Relaxed point defects in ScAlZr2N2 (P63/mmc)

Each is one defect in a periodic cell, named by the atoms that it adds and removes. Nearby atoms may have rearranged, and its site needn't be the most stable one. Unless it was free, the lattice is the bulk crystal's, which may come from another functional.

One N vacancy (Al18N35Sc18Zr36), relaxed in r2SCAN:
107
Lattice="-9.7048 0 0 4.8524 -8.4046 0 0 0 19.4966" pbc="T T T"
Sc -1.62 -8.403 0.001
Sc 1.62 -8.403 0.001
Sc 4.852 -8.403 0
Sc -3.236 -5.604 0
Sc 0 -5.604 0.004
Sc 3.236 -5.604 0
Sc -8.087 -2.801 0.004
Sc -4.852 -2.804 0.001
Sc -1.618 -2.801 0.004
N -3.235 -7.471 1.312
N 0 -7.469 1.312
N 3.235 -7.471 1.312
N -4.852 -4.669 1.312
N -1.618 -4.67 1.317
N 1.618 -4.67 1.317
N -6.472 -1.869 1.312
N -3.233 -1.869 1.312
N 0 -1.867 1.317
Zr -4.852 -6.537 2.54
Zr -1.618 -6.538 2.548
Zr 1.618 -6.538 2.548
Zr -6.469 -3.735 2.548
Zr -3.236 -3.735 2.548
Zr 0 -3.735 2.541
Zr -8.087 -0.933 2.548
Zr -4.852 -0.934 2.533
Zr -1.618 -0.933 2.548
Al -4.852 -8.39 4.873
Al -6.457 -5.611 4.873
Al -3.248 -5.611 4.873
Al 0 -5.605 4.87
Al -8.086 -2.801 4.87
Al -4.852 -2.778 4.868
Al -1.619 -2.801 4.87
Al -6.45 -0.012 4.868
Al -3.255 -0.012 4.868
Zr -4.852 -6.537 7.227
Zr -1.606 -6.546 7.183
Zr 1.606 -6.546 7.183
Zr -6.467 -3.721 7.183
Zr -3.238 -3.721 7.183
Zr 0 -3.735 7.197
Zr -8.074 -0.939 7.183
Zr -4.852 -0.934 7.217
Zr -1.631 -0.939 7.183
N 0 -7.47 8.437
N -1.624 -4.673 8.442
N 1.624 -4.673 8.442
N -6.47 -1.868 8.437
N -3.234 -1.868 8.437
N 0 -1.86 8.442
N -3.244 -7.466 8.452
N 3.244 -7.466 8.452
N -4.852 -4.679 8.452
Sc -3.173 -5.567 9.697
Sc 0 -5.608 9.742
Sc 3.173 -5.567 9.697
Sc -8.083 -2.799 9.742
Sc -1.622 -2.799 9.742
Sc 0 -0.071 9.697
Sc -1.625 -8.4 9.75
Sc 1.625 -8.4 9.75
Sc -4.852 -2.811 9.75
N -1.617 -6.533 11.058
N 1.617 -6.533 11.058
N -6.473 -3.737 11.058
N -3.232 -3.737 11.058
N 0 -3.735 11.066
N -8.09 -0.936 11.058
N -4.852 -0.934 11.067
N -1.614 -0.936 11.058
Zr -3.197 -7.493 12.34
Zr 0 -7.484 12.304
Zr 3.197 -7.493 12.34
Zr -1.636 -4.68 12.276
Zr 1.636 -4.68 12.276
Zr -4.852 -4.625 12.34
Zr -6.458 -1.861 12.304
Zr -3.247 -1.861 12.304
Zr 0 -1.846 12.276
Al -1.633 -8.396 14.632
Al 1.633 -8.396 14.632
Al -3.228 -5.599 14.633
Al 0 -5.604 14.622
Al 3.228 -5.599 14.633
Al -8.086 -2.801 14.622
Al -4.852 -2.819 14.632
Al -1.618 -2.801 14.622
Al 0 -0.008 14.633
Zr -3.236 -7.47 16.946
Zr 3.236 -7.47 16.946
Zr -4.852 -4.67 16.946
Zr 0 -7.467 16.957
Zr -1.617 -4.669 16.961
Zr 1.617 -4.669 16.961
Zr -6.474 -1.87 16.957
Zr -3.231 -1.87 16.957
Zr 0 -1.868 16.961
N -4.852 -6.537 18.185
N -1.618 -6.538 18.19
N 1.618 -6.538 18.19
N -6.469 -3.735 18.19
N -3.236 -3.735 18.19
N 0 -3.735 18.189
N -8.087 -0.933 18.19
N -4.852 -0.934 18.179
N -1.618 -0.933 18.19
